Relaxed structures from a DFT study of an ordered monolayer of the phosphonic acid C18H39O3P (R-PO(OH)2 → RPO3H* + ½ H2, R = octadecyl) on bare Cu(111)

They can include metastable forms, forms that only their symmetry keeps from distorting, and reference structures, such as a clean host or a free molecule. Many lattices were held, and may come from another functional. Learned potentials proposed many of the starting structures, and made any amorphous part.

A slab (36 C, 28 Cu, 76 H, 6 O and 2 P atoms), relaxed in rev-vdW-DF2 with the first 14 atoms held:
148
Lattice="-6.2938 6.5407 0 -3.7763 -2.1802 0 0 0 54" pbc="T T F"
Cu -3.776 -0.727 1
Cu -1.259 -0.727 1
Cu -5.035 1.453 1
Cu -2.518 1.453 1
Cu -8.811 3.634 1
Cu -6.294 3.634 1
Cu -3.776 3.634 1
Cu -2.518 -1.453 3.055
Cu -6.294 0.727 3.055
Cu -3.776 0.727 3.055
Cu -1.259 0.727 3.055
Cu -7.553 2.907 3.055
Cu -5.035 2.907 3.055
Cu -6.294 5.087 3.055
Cu -6.286 2.15 5.127
Cu -7.565 4.372 5.141
Cu -5.033 4.372 5.111
Cu -3.769 -2.172 5.203
Cu -5.014 0.007 5.171
Cu -2.505 -0.012 5.164
Cu -3.799 2.174 5.163
Cu -2.522 1.458 7.148
Cu -6.294 3.628 7.082
Cu -3.804 3.594 7.169
Cu -3.765 -0.698 7.274
Cu -8.786 3.62 7.254
Cu -7.53 5.805 7.282
Cu -5.07 1.454 7.356
O -7.976 2.432 8.921
O -3.78 -0.565 9.309
O -5.539 1.735 9.297
O -7.033 5.736 9.306
H -2.874 0.356 10.013
P -6.816 2.266 9.951
H -6.697 4.483 10.045
P -0.688 0.503 10.127
O -2.152 0.903 10.531
O -6.59 3.662 10.656
H -3.802 2.443 10.954
C -3.55 3.438 11.346
H -8.819 4.321 11.324
C -3.512 -1.841 11.649
H -4.486 3.884 11.72
H -3.338 -0.808 12.003
H -5.316 0.819 12.03
H -6.836 5.014 12.418
C -6.272 1.175 12.454
C -6.583 6.018 12.79
H -6.077 2.184 12.862
H -1.223 -0.078 13.18
H -3.114 1.415 13.156
H -8.367 3.368 13.48
C -2.931 2.42 13.581
C -9.328 3.706 13.915
H -3.904 2.759 13.99
H -4.706 -0.16 14.295
H -9.122 4.704 14.353
H -6.149 3.919 14.577
C -5.687 0.14 14.713
C -5.961 4.916 15.022
H -5.526 1.143 15.155
H -2.479 0.339 15.364
H -6.924 5.235 15.464
H -7.72 2.312 15.678
C -2.312 1.338 15.812
C -4.911 4.789 16.127
H -3.289 1.64 16.238
H -4.08 -1.245 16.503
H -8.513 3.605 16.581
H -5.449 2.796 16.772
C -1.282 1.222 16.934
C -5.286 3.795 17.225
H -4.901 0.039 17.392
H -1.828 -0.774 17.562
H -6.258 4.084 17.668
H -7.039 1.223 17.887
C -1.669 0.222 18.021
C -4.237 3.683 18.331
H -2.646 0.51 18.456
H -9.724 4.183 18.698
H -7.858 2.501 18.788
H -4.755 1.683 18.968
C -0.631 0.103 19.136
C -4.603 2.681 19.425
H -4.253 -1.083 19.599
H -7.455 4.641 19.758
H -5.58 2.958 19.866
H -2.58 2.301 20.093
C -7.301 5.636 20.221
C -3.557 2.574 20.534
H -1.984 -0.625 20.661
H -5.281 5.246 20.889
H -7.185 1.391 20.994
H -4.071 0.569 21.161
C -6.258 5.521 21.331
C -3.922 1.565 21.622
H -9.883 4.336 21.793
H -6.774 3.515 21.954
H -4.9 1.838 22.064
H -1.899 1.182 22.291
C -6.626 4.511 22.416
C -2.877 1.455 22.732
H -7.604 4.784 22.857
H -4.604 4.128 23.086
H -2.729 2.451 23.194
H -3.395 -0.551 23.358
C -5.581 4.401 23.526
C -3.244 0.446 23.82
H -5.433 5.398 23.987
H -6.096 2.396 24.153
H -4.221 0.721 24.261
H -1.224 0.052 24.489
C -5.95 3.393 24.613
C -2.2 0.334 24.93
H -6.929 3.667 25.051
H -3.93 3.01 25.291
H -2.045 1.331 25.386
H -9.024 4.876 25.569
C -4.909 3.287 25.727
C -2.572 -0.667 26.024
H -4.762 4.285 26.185
H -5.427 1.283 26.358
H -3.547 -0.381 26.464
H -6.848 5.47 26.692
C -5.284 2.282 26.816
C -1.526 -0.775 27.132
H -6.267 2.557 27.243
H -3.271 1.901 27.517
H -1.361 0.226 27.575
H -8.363 3.779 27.801
C -4.255 2.18 27.94
C -8.196 4.782 28.241
H -4.112 3.179 28.396
H -4.769 0.18 28.566
H -2.871 -1.46 28.683
H -6.182 4.366 28.9
C -4.645 1.179 29.027
C -7.144 4.681 29.345
H -5.639 1.449 29.427
H -2.638 0.81 29.809
H -6.963 5.688 29.765
H -7.71 2.706 30.085
C -3.64 1.092 30.174
C -7.529 3.723 30.471
H -3.543 2.061 30.691
H -3.948 0.343 30.922
H -8.452 4.053 30.975
H -6.735 3.656 31.232

A slab (36 C, 28 Cu, 76 H, 6 O and 2 P atoms), relaxed in rev-vdW-DF2 with the first 14 atoms held:
148
Lattice="-6.2938 6.5407 0 -3.7763 -2.1802 0 0 0 54" pbc="T T F"
Cu -3.776 -0.727 1
Cu -1.259 -0.727 1
Cu -5.035 1.453 1
Cu -2.518 1.453 1
Cu -8.811 3.634 1
Cu -6.294 3.634 1
Cu -3.776 3.634 1
Cu -2.518 -1.453 3.055
Cu -6.294 0.727 3.055
Cu -3.776 0.727 3.055
Cu -1.259 0.727 3.055
Cu -7.553 2.907 3.055
Cu -5.035 2.907 3.055
Cu -6.294 5.087 3.055
Cu -6.283 2.201 5.129
Cu -3.753 2.192 5.135
Cu -10.056 4.367 5.15
Cu -5.026 -0.024 5.158
Cu -2.531 0.007 5.161
Cu -7.552 4.334 5.179
Cu -5.05 4.354 5.175
Cu -1.279 -0.734 7.142
Cu -4.992 1.462 7.123
Cu -3.719 3.629 7.151
Cu -3.772 -0.738 7.304
Cu -2.508 1.455 7.258
Cu -8.838 3.648 7.253
Cu -6.273 3.649 7.359
O -6.819 2.34 8.963
O -5.541 4.929 9.097
O -2.528 1.718 9.279
O -3.8 -0.893 9.4
P -8.065 2.305 9.88
H -3.702 2.408 9.958
H -2.54 -0.616 10.101
P -1.363 1.205 10.145
O -4.401 3.001 10.431
O -1.667 -0.28 10.567
H -7.554 4.305 10.999
C -7.953 3.341 11.348
H -4.876 1.017 11.386
H -9.003 3.524 11.646
C -5.107 -0.023 11.669
H -2.377 2.163 12.029
H -6.083 2.715 12.246
H -3.134 -0.543 12.431
C -7.138 2.837 12.544
C -4.177 -0.507 12.787
H -7.5 1.843 12.864
H -0.673 0.643 13.086
H -6.925 4.828 13.365
H -4.065 1.466 13.656
C -7.232 3.822 13.715
C -4.275 0.43 13.992
H -8.291 3.921 14.024
H -5.32 0.444 14.361
H -5.319 3.374 14.626
H -2.288 0.084 14.781
C -6.383 3.437 14.928
C -3.335 0.085 15.143
H -6.663 2.42 15.269
H -3.536 -0.947 15.494
H -6.299 5.444 15.729
H -3.307 2.092 15.942
C -6.523 4.42 16.092
C -3.473 1.059 16.31
H -7.578 4.444 16.427
H -4.517 1.04 16.681
H -4.561 4.115 16.955
H -1.474 0.812 17.104
C -5.618 4.11 17.286
C -2.519 0.788 17.47
H -5.817 3.08 17.645
H -2.681 -0.24 17.852
H -9.409 3.946 18.068
H -6.318 0.635 18.221
C -5.791 5.095 18.444
C -2.682 1.787 18.613
H -6.839 5.064 18.799
H -3.724 1.751 18.986
H -7.575 2.701 19.264
H -4.453 -0.58 19.403
C -4.846 4.844 19.62
C -1.718 1.559 19.775
H -4.997 3.814 20.002
H -1.854 0.533 20.171
H -8.67 4.691 20.373
H -5.54 1.414 20.506
C -8.805 3.663 20.764
C -5.671 0.388 20.907
H -6.073 5.797 21.13
H -2.937 2.526 21.278
H -6.802 3.488 21.568
H -3.666 0.213 21.699
C -7.846 3.442 21.934
C -4.708 0.175 22.071
H -7.979 2.415 22.33
H -4.843 -0.847 22.478
H -7.899 5.477 22.669
H -4.748 2.217 22.787
C -8.032 4.451 23.067
C -4.885 1.195 23.195
H -9.076 4.406 23.433
H -5.929 1.158 23.563
H -6.029 4.279 23.873
H -2.883 1.02 23.998
C -7.074 4.239 24.239
C -3.927 0.985 24.365
H -7.209 3.216 24.644
H -4.066 -0.036 24.773
H -0.822 -0.261 24.96
H -3.966 3.027 25.079
C -7.256 5.257 25.365
C -4.107 2.006 25.486
H -8.302 5.221 25.727
H -5.153 1.973 25.849
H -5.258 5.079 26.182
H -2.11 1.827 26.3
C -6.305 5.046 26.542
C -3.156 1.794 26.662
H -6.449 4.025 26.95
H -3.3 0.772 27.068
H -3.817 -1.633 27.259
H -6.957 1.654 27.383
C -6.491 6.068 27.664
C -3.34 2.813 27.784
H -1.248 -0.498 28.012
H -4.39 2.789 28.133
H -8.282 3.692 28.51
H -5.132 0.423 28.625
C -9.335 3.667 28.855
C -6.183 0.403 28.972
H -5.717 4.828 29.259
H -2.57 1.562 29.371
H -3.045 -0.836 29.574
H -6.173 2.435 29.705
C -3.234 -1.851 29.975
C -6.366 1.419 30.099
H -0.516 0.325 30.293
H -3.646 3.597 30.424
H -7.563 4.453 30.897
H -4.396 1.164 31.006
C -8.628 4.438 31.183
C -5.459 1.151 31.299
H -8.835 3.451 31.631
H -5.668 0.161 31.739
H -2.483 -1.342 31.966
H -5.599 1.905 32.09

A slab (36 C, 28 Cu, 76 H, 6 O and 2 P atoms), relaxed in rev-vdW-DF2 with the first 14 atoms held:
148
Lattice="-6.2938 6.5407 0 -3.7763 -2.1802 0 0 0 54" pbc="T T F"
Cu -3.776 -0.727 1
Cu -1.259 -0.727 1
Cu -5.035 1.453 1
Cu -2.518 1.453 1
Cu -8.811 3.634 1
Cu -6.294 3.634 1
Cu -3.776 3.634 1
Cu -2.518 -1.453 3.055
Cu -6.294 0.727 3.055
Cu -3.776 0.727 3.055
Cu -1.259 0.727 3.055
Cu -7.553 2.907 3.055
Cu -5.035 2.907 3.055
Cu -6.294 5.087 3.055
Cu -5.037 -0.003 5.112
Cu -2.517 -0.009 5.161
Cu -6.308 2.17 5.162
Cu -3.776 2.177 5.159
Cu -7.55 4.364 5.172
Cu -5.027 4.351 5.16
Cu -6.305 6.528 5.165
Cu -3.78 -0.714 7.183
Cu -5.018 1.451 7.193
Cu -2.509 1.459 7.185
Cu -8.852 3.629 7.187
Cu -6.303 3.598 7.182
Cu -1.295 -0.723 7.307
Cu -3.749 3.579 7.292
O -4.983 -0.131 8.92
O -6.304 3.618 9.229
O -8.673 3.472 9.283
H -7.656 3.752 9.387
O -1.61 -0.397 9.459
O -3.805 3.32 9.452
P -5.009 4.148 9.842
P -1.24 0.986 10.042
H -2.815 -1.004 10.187
O -3.628 -1.219 10.781
H -3.366 1.299 11.098
C -2.322 1.386 11.435
C -5.268 4.448 11.599
H -6.168 5.09 11.61
H -5.922 0.271 11.67
H -8.221 2.916 11.948
H -6.069 2.474 12.037
H -2.033 -0.575 12.33
C -5.447 3.248 12.525
C -2.02 0.482 12.647
H -4.47 2.777 12.722
H -0.999 0.686 13.009
H -4.046 0.557 13.41
H -7.11 4.077 13.631
C -3.014 0.641 13.798
C -6.096 3.683 13.841
H -2.928 1.659 14.228
H -5.528 4.537 14.261
H -6.676 1.687 14.434
H -2.949 -1.41 14.478
C -2.809 -0.397 14.905
C -6.18 2.572 14.88
H -5.158 2.243 15.145
H -1.761 -0.361 15.26
H -4.804 -0.23 15.73
H -7.98 3.205 15.902
C -3.758 -0.213 16.091
C -6.926 2.976 16.15
H -3.606 0.797 16.523
H -6.499 3.918 16.547
H -3.432 3.114 16.801
H -6.275 6.452 16.772
C -3.587 -1.258 17.194
C -6.873 1.899 17.231
H -5.82 1.742 17.536
H -2.539 -1.253 17.551
H -1.802 1.133 18.021
H -5.004 4.478 18.17
C -4.53 -1.041 18.379
C -7.716 2.213 18.464
H -4.363 -0.027 18.796
H -7.434 3.208 18.863
H -4.013 2.341 19.144
H -7.054 5.632 19.08
C -0.591 0.105 19.493
C -3.797 3.344 19.565
H -6.518 1.127 19.901
H -9.614 4.472 19.852
H -2.583 0.318 20.318
H -5.762 3.595 20.432
C -1.535 0.33 20.675
C -4.707 3.589 20.766
H -1.37 1.346 21.086
H -4.516 4.602 21.174
H -7.821 4.824 21.381
H -4.698 1.54 21.461
C -1.367 -0.7 21.793
C -4.533 2.555 21.876
H -3.483 2.567 22.23
H -6.613 5.856 22.153
H -3.36 -0.499 22.615
H -6.521 2.753 22.705
C -2.312 -0.479 22.973
C -5.472 2.774 23.06
H -2.156 0.539 23.382
H -5.315 3.792 23.469
H -8.586 4.017 23.685
H -5.446 0.729 23.767
C -8.432 5.036 24.093
C -5.294 1.748 24.177
H -4.247 1.772 24.536
H -7.384 5.058 24.452
H -4.132 -1.31 24.915
H -7.288 1.941 24.994
C -3.084 -1.286 25.273
C -6.242 1.967 25.354
H -2.931 -0.266 25.68
H -6.09 2.987 25.761
H -5.582 5.393 25.993
H -2.443 2.105 26.073
C -9.2 4.233 26.396
C -6.064 0.945 26.476
H -5.016 0.969 26.833
H -8.152 4.255 26.751
H -1.12 0.078 27.224
H -4.28 3.327 27.3
C -3.847 -2.078 27.578
C -3.232 3.353 27.656
H -3.69 -1.055 27.974
H -6.853 2.196 28.054
H -6.36 4.609 28.322
H -3.224 1.318 28.394
C -6.187 5.632 28.711
C -3.053 2.34 28.786
H -5.777 0.176 29.131
H -8.911 3.467 29.056
H -1.871 -0.667 29.547
H -5.03 2.572 29.624
C -7.116 5.888 29.898
C -3.982 2.589 29.974
H -0.647 0.371 30.28
H -3.81 3.612 30.359
H -7.12 3.852 30.688
H -3.976 0.55 30.755
C -6.94 4.883 31.037
C -3.799 1.581 31.107
H -5.916 4.919 31.444
H -2.773 1.618 31.511
H -4.495 1.774 31.938
H -7.639 5.084 31.864

A slab (18 C, 16 Cu, 38 H, 3 O and 1 P atoms), relaxed in rev-vdW-DF2 with the first 8 atoms held:
76
Lattice="5.035 0 0 2.5175 4.3604 0 0 0 54" pbc="T T F"
Cu 2.518 1.453 1
Cu 5.035 1.453 1
Cu 3.776 3.634 1
Cu 6.294 3.634 1
Cu 1.259 0.727 3.055
Cu 3.776 0.727 3.055
Cu 2.518 2.907 3.055
Cu 5.035 2.907 3.055
Cu 6.284 2.18 5.132
Cu 5.035 4.36 5.099
Cu 5.043 0.017 5.154
Cu 3.788 2.189 5.157
Cu 2.521 1.453 7.129
Cu 3.766 3.637 7.212
Cu 6.308 3.631 7.154
Cu 5.018 1.472 7.295
O 4.612 4.337 8.974
O 5.117 1.518 9.442
P 1.444 1.01 9.912
H 3.438 1.982 9.861
O 2.479 2.239 10.027
H 5.746 3.676 11.467
H 3.18 3.833 11.534
C 1.328 0.349 11.587
H 0.823 1.111 12.209
C 5.213 4.338 12.174
H 3.315 0.89 12.267
H 4.509 2.727 13.438
H 2.012 2.718 13.483
C 5.097 3.661 13.54
C 6.45 3.344 14.175
H 4.514 4.306 14.226
H 7.025 4.284 14.297
H 5.762 1.701 15.405
H 3.248 1.695 15.48
C 6.336 2.641 15.527
C 2.651 2.325 16.168
H 5.739 3.268 16.218
H 3.227 3.264 16.289
H 1.953 0.689 17.402
H 4.476 0.674 17.475
C 2.533 1.626 17.522
C 3.881 1.306 18.163
H 1.939 2.258 18.211
H 4.46 2.243 18.285
H 5.696 4.031 19.396
C 3.761 0.606 19.517
H 3.184 4.009 19.47
C 5.108 0.282 20.159
H 3.168 1.24 20.206
H 5.689 1.217 20.281
H 1.886 3.007 21.389
H 4.41 2.99 21.47
C 2.467 3.943 21.511
H 4.389 0.215 22.199
C 3.813 3.62 22.157
H 1.874 0.197 22.283
H 3.108 1.981 23.383
H 5.632 1.97 23.477
C 3.686 2.919 23.509
C 5.03 2.601 24.161
H 3.086 3.55 24.194
H 5.605 3.54 24.286
H 4.327 0.963 25.388
H 1.81 0.956 25.5
C 4.899 1.904 25.514
C 1.206 1.595 26.174
H 4.292 2.534 26.193
H 1.781 2.535 26.288
H 3.021 4.336 27.424
C 1.079 0.914 27.538
H 5.561 4.327 27.534
C 2.431 0.616 28.182
H 5.515 1.555 28.211
H 3.001 1.545 28.348
H 2.321 0.112 29.155

A slab (18 C, 16 Cu, 38 H, 3 O and 1 P atoms), relaxed in rev-vdW-DF2 with the first 8 atoms held:
76
Lattice="-2.5175 4.3604 0 -3.7763 -2.1802 0 0 0 54" pbc="T T F"
Cu -3.776 -0.727 1
Cu -1.259 -0.727 1
Cu -5.035 1.453 1
Cu -2.518 1.453 1
Cu -2.517 -1.454 3.055
Cu -3.776 0.727 3.055
Cu -1.259 0.727 3.055
Cu -2.517 2.907 3.055
Cu -2.497 0.013 5.112
Cu -6.258 2.196 5.145
Cu -5.025 0.01 5.172
Cu -3.761 2.168 5.158
Cu -3.736 3.637 7.138
Cu -3.73 -0.714 7.192
Cu -2.471 1.453 7.228
Cu -5.036 1.481 7.29
O -2.659 0.519 9.056
O -5.065 1.351 9.343
P -3.693 1.115 10.034
H -2.445 2.954 10.067
O -3.173 2.474 10.634
H -4.243 -0.955 10.99
C -3.96 0.018 11.435
H -1.88 -0.447 11.823
H -4.849 0.39 11.973
C -2.775 -0.15 12.389
H -2.552 0.814 12.88
H -5.898 2.21 12.936
C -3.075 -1.215 13.446
H -3.549 2.524 13.757
H -3.951 -0.905 14.049
C -4.413 2.849 14.369
H -1.573 -0.582 14.875
H -5.083 0.865 14.906
C -4.729 1.782 15.416
H -2.703 1.08 15.692
H -5.578 2.122 16.041
C -3.546 1.432 16.317
H -3.182 2.347 16.822
H -4.254 -0.537 16.858
C -3.879 0.372 17.365
H -1.862 -0.361 17.633
H -4.718 0.731 17.994
C -2.699 0.003 18.261
H -3.424 -1.96 18.804
H -2.321 0.912 18.767
C -3.042 -1.053 19.31
H -3.548 2.562 19.581
H -3.878 -0.687 19.938
C -4.383 2.931 20.208
H -1.483 -0.523 20.714
H -5.121 0.971 20.749
C -4.735 1.876 21.255
H -2.729 1.116 21.53
H -5.569 2.247 21.882
C -3.561 1.493 22.155
H -4.312 -0.46 22.704
H -3.172 2.398 22.658
C -3.921 0.446 23.207
H -1.922 -0.329 23.494
H -4.756 0.825 23.829
C -2.754 0.061 24.113
H -2.359 0.968 24.609
H -3.521 -1.881 24.677
C -3.127 -0.974 25.174
H -3.656 2.591 25.481
H -3.961 -0.582 25.787
C -4.485 3 26.091
H -1.564 -0.452 26.576
H -5.283 1.081 26.671
C -4.876 1.983 27.163
H -2.876 1.177 27.503
H -5.706 2.397 27.767
C -3.721 1.588 28.082
H -3.344 2.457 28.645
H -4.03 0.822 28.811

A slab (18 C, 16 Cu, 38 H, 3 O and 1 P atoms), relaxed in rev-vdW-DF2 with the first 8 atoms held:
76
Lattice="5.035 0 0 2.5175 4.3604 0 0 0 54" pbc="T T F"
Cu 2.518 1.453 1
Cu 5.035 1.453 1
Cu 3.776 3.634 1
Cu 6.294 3.634 1
Cu 1.259 0.727 3.055
Cu 3.776 0.727 3.055
Cu 2.518 2.907 3.055
Cu 5.035 2.907 3.055
Cu 0.007 0.001 5.131
Cu 6.279 2.163 5.132
Cu 5.023 4.357 5.127
Cu 3.775 2.189 5.151
Cu 6.292 3.606 7.11
Cu 2.503 1.451 7.173
Cu 5.013 1.454 7.234
Cu 3.785 3.641 7.272
O 4.38 1.149 9.152
O 3.831 3.85 9.328
H 5.529 3.393 9.787
P 7.541 4.352 9.915
O 6.486 3.132 9.952
C 0.289 0.434 11.643
H 0.885 1.364 11.612
H 4.447 3.403 11.843
H 4.352 0.676 12.11
C 3.552 3.701 12.417
H 2.921 2.794 12.489
H 2.04 0.732 13.73
C 3.989 4.144 13.814
H 5.725 2.864 13.864
H 0.586 0.017 14.437
C 4.861 3.104 14.515
H 4.294 2.158 14.623
H 3.396 0.154 15.771
H 2.113 2.317 15.867
C 5.374 3.553 15.883
C 6.3 2.535 16.546
H 4.516 3.765 16.55
H 5.761 1.575 16.672
H 2.339 3.959 17.77
H 3.588 1.768 17.867
C 1.806 2.995 17.899
C 2.745 1.985 18.553
H 5.996 3.21 18.582
H 2.212 1.023 18.687
H 3.826 3.415 19.766
H 5.08 1.226 19.863
C 3.296 2.451 19.9
C 4.241 1.443 20.552
H 2.455 2.665 20.588
H 3.709 0.481 20.691
H 5.33 2.873 21.758
H 1.542 0.681 21.862
C 4.797 1.912 21.896
C 0.703 0.903 22.55
H 3.958 2.132 22.585
H 2.686 4.302 22.69
H 1.786 2.337 23.756
H 3.047 0.154 23.861
C 1.258 1.372 23.894
C 2.205 0.368 24.548
H 5.453 1.587 24.583
H 4.195 3.764 24.685
H 3.289 1.801 25.754
C 2.754 0.841 25.894
H 7.054 3.975 25.884
H 1.91 1.066 26.574
C 6.205 4.195 26.561
H 5.672 3.233 26.693
H 4.752 1.266 27.78
C 4.226 0.302 27.914
H 3.511 3.436 27.911
H 3.378 0.512 28.591
C 2.649 3.65 28.564
H 2.133 2.694 28.752
H 3.04 4.014 29.527

A slab (18 C, 20 Cu, 38 H, 3 O and 1 P atoms), relaxed in rev-vdW-DF2 with the first 10 atoms held:
80
Lattice="-5.035 4.3604 0 -3.7763 -2.1802 0 0 0 54" pbc="T T F"
Cu -3.776 -0.727 1
Cu -1.259 -0.727 1
Cu -7.552 1.453 1
Cu -5.035 1.453 1
Cu -2.518 1.453 1
Cu -2.518 -1.453 3.055
Cu -6.294 0.727 3.055
Cu -3.776 0.727 3.055
Cu -1.259 0.727 3.055
Cu -5.035 2.907 3.055
Cu -5.019 -0.034 5.144
Cu -6.293 2.156 5.129
Cu -3.774 2.172 5.134
Cu -2.521 -0.049 5.163
Cu -5.041 4.338 5.2
Cu -7.513 1.39 7.234
Cu -4.997 1.414 7.179
Cu -2.527 1.418 7.174
Cu -6.285 3.597 7.231
Cu -3.822 -0.747 7.341
O -6.552 2.53 8.993
O -3.91 -1.038 9.437
P -2.524 -1.327 10.058
H -1.287 0.503 10.207
O -1.975 -0.03 10.765
H -4.383 3.081 10.8
H -5.656 1.1 11.258
C -7.72 1.768 11.326
C -6.416 1.36 12.019
H -8.473 2.108 12.059
H -3.254 1.501 12.339
H -6.016 2.213 12.597
H -4.564 -0.451 12.913
C -2.86 2.339 12.941
C -5.368 -0.301 13.658
H -3.639 2.584 13.689
H -2.102 -0.214 13.757
H -5.008 0.5 14.333
C -1.794 0.589 14.454
H -8.512 2.216 14.539
C -0.557 0.144 15.233
H -2.639 0.719 15.157
H -6.082 2.396 15.285
H -4.038 -1.239 15.943
C -5.795 3.196 15.997
H -3.706 2.635 16.103
H -6.655 3.304 16.686
H -5.083 0.649 16.85
C -4.567 2.75 16.791
H -4.278 3.549 17.501
H -2.698 0.859 17.642
C -4.78 1.445 17.558
C -3.549 0.986 18.34
H -5.634 1.564 18.254
H -4.086 -1.109 18.419
H -3.242 1.786 19.042
C -3.767 -0.312 19.118
H -1.689 -0.916 19.182
H -4.61 -0.18 19.824
C -2.531 -0.777 19.888
H -4.327 3.669 19.979
H -2.21 0.023 20.582
C -7.788 2.291 20.674
H -5.706 1.705 20.761
H -3.602 -1.932 21.372
C -6.559 1.828 21.457
H -3.298 1.908 21.515
C -6.78 0.525 22.225
H -6.254 2.624 22.164
H -4.695 -0.045 22.341
H -3.863 2.826 22.912
C -5.56 0.066 23.023
H -2.308 0.153 23.043
H -5.274 0.856 23.744
C -2.01 0.932 23.77
H -3.69 -1.85 23.907
H -2.871 1.048 24.453
C -0.793 0.454 24.561
H -0.987 -0.515 25.051
H -4.295 -1.003 25.346

A slab (18 C, 20 Cu, 38 H, 3 O and 1 P atoms), relaxed in rev-vdW-DF2 with the first 10 atoms held:
80
Lattice="-5.035 4.3604 0 -3.7763 -2.1802 0 0 0 54" pbc="T T F"
Cu -3.776 -0.727 1
Cu -1.259 -0.727 1
Cu -7.552 1.453 1
Cu -5.035 1.453 1
Cu -2.518 1.453 1
Cu -2.518 -1.453 3.055
Cu -6.294 0.727 3.055
Cu -3.776 0.727 3.055
Cu -1.259 0.727 3.055
Cu -5.035 2.907 3.055
Cu -5.028 -0.03 5.126
Cu -6.302 2.17 5.146
Cu -3.782 2.157 5.113
Cu -2.521 -0.049 5.182
Cu -5.062 4.344 5.177
Cu -7.552 1.398 7.181
Cu -5.037 1.424 7.179
Cu -2.537 1.45 7.159
Cu -3.8 -0.738 7.274
Cu -6.302 3.57 7.31
O -4.018 -0.577 9.278
O -5.996 3.511 9.294
H -3.147 0.376 9.961
P -0.958 0.474 10.065
O -2.42 0.983 10.388
H -6.932 2.083 11.045
H -4.102 2.81 11.342
C -3.951 -1.895 11.677
C -7.691 1.649 11.721
H -3.79 -0.874 12.068
H -0.937 -0.178 12.329
H -5.096 1.153 12.693
H -2.32 1.907 12.992
C -7.166 1.592 13.158
C -5.902 0.757 13.343
H -6.981 2.622 13.524
H -4.186 3.368 13.816
H -3.353 0.276 14.392
H -4.365 -1.145 14.69
C -5.43 0.735 14.797
C -4.177 -0.107 15.028
H -5.243 1.771 15.141
H -6.248 0.351 15.439
H -1.645 -0.594 16.081
H -7.696 2.349 16.363
C -3.719 -0.13 16.486
C -2.47 -0.978 16.714
H -3.53 0.906 16.831
H -4.543 -0.512 17.122
H -4.976 2.88 17.763
H -5.994 1.463 18.042
C -2.014 -1.014 18.171
C -5.801 2.495 18.395
H -1.824 0.019 18.524
H -2.839 -1.399 18.804
H -3.273 1.982 19.45
H -4.297 0.569 19.726
C -5.346 2.456 19.853
C -4.101 1.6 20.079
H -5.153 3.488 20.206
H -6.173 2.073 20.484
H -1.579 1.07 21.155
H -2.618 -0.335 21.424
C -3.653 1.561 21.539
C -2.417 0.696 21.777
H -3.453 2.592 21.89
H -4.486 1.187 22.166
H -3.689 -2.049 22.89
C -1.985 0.655 23.242
H -6.011 3.104 23.151
C -0.765 -0.227 23.502
H -5.551 -0.496 23.592
H -2.831 0.296 23.86
H -7.08 1.346 24.651
H -4.394 2.152 24.933
C -5.387 4.093 24.974
C -4.181 3.192 25.231
H -3.908 -1.419 25.317
H -1.211 -0.612 25.58
H -3.896 3.184 26.295

A slab (18 C, 20 Cu, 38 H, 3 O and 1 P atoms), relaxed in rev-vdW-DF2 with the first 10 atoms held:
80
Lattice="-5.035 4.3604 0 -3.7763 -2.1802 0 0 0 54" pbc="T T F"
Cu -3.776 -0.727 1
Cu -1.259 -0.727 1
Cu -7.552 1.453 1
Cu -5.035 1.453 1
Cu -2.518 1.453 1
Cu -2.518 -1.453 3.055
Cu -6.294 0.727 3.055
Cu -3.776 0.727 3.055
Cu -1.259 0.727 3.055
Cu -5.035 2.907 3.055
Cu -5.041 -0.014 5.136
Cu -2.522 -0.023 5.112
Cu -5.027 4.326 5.13
Cu -6.298 2.128 5.173
Cu -3.804 2.16 5.192
Cu -3.77 -0.755 7.174
Cu -1.275 -0.735 7.158
Cu -2.503 1.4 7.182
Cu -7.58 1.438 7.278
Cu -5.023 1.397 7.309
O -5.121 1.073 9.291
O -7.605 1.678 9.285
H -5.086 3.573 9.969
P -6.267 1.727 10.069
O -5.972 3.244 10.401
H -3.418 1.156 11.046
H -1.684 1.249 11.334
C -6.497 0.946 11.676
C -2.659 1.596 11.718
H -7.465 1.313 12.063
H -5.719 1.374 12.333
H -3.508 -0.904 12.697
H -1.772 -0.74 12.989
C -2.864 1.113 13.156
C -2.763 -0.399 13.343
H -3.849 1.462 13.525
H -2.115 1.605 13.81
H -4.843 3.684 14.397
H -6.885 1.695 14.688
C -2.971 -0.819 14.799
C -7.881 2.036 15.03
H -3.966 -0.477 15.144
H -2.235 -0.291 15.438
H -4.873 1.755 16.088
H -3.143 1.982 16.369
C -8.076 1.624 16.489
C -4.144 2.303 16.719
H -5.302 4.129 16.834
H -7.349 2.17 17.123
H -4.859 -0.174 17.781
H -3.134 0.086 18.065
C -4.326 1.887 18.178
C -4.142 0.389 18.412
H -5.333 2.192 18.526
H -3.608 2.447 18.81
H -1.046 0.086 19.485
H -8.137 2.551 19.777
C -4.321 -0.024 19.872
C -4.116 -1.518 20.116
H -5.334 0.268 20.215
H -3.613 0.549 20.502
H -6.043 2.544 21.2
H -4.328 2.84 21.509
C -0.524 0.259 21.578
C -5.347 3.129 21.835
H -1.54 0.548 21.913
H -3.599 -1.338 22.207
H -6.023 0.656 22.935
H -4.312 0.958 23.253
C -5.546 2.735 23.298
C -5.334 1.247 23.569
H -6.566 3.023 23.618
H -4.855 3.325 23.932
H -2.215 0.934 24.696
H -4.278 -0.916 25.027
C -5.54 0.862 25.034
C -5.307 -0.625 25.297
H -6.567 1.139 25.34
H -4.862 1.464 25.666
H -1.684 1.296 26.356
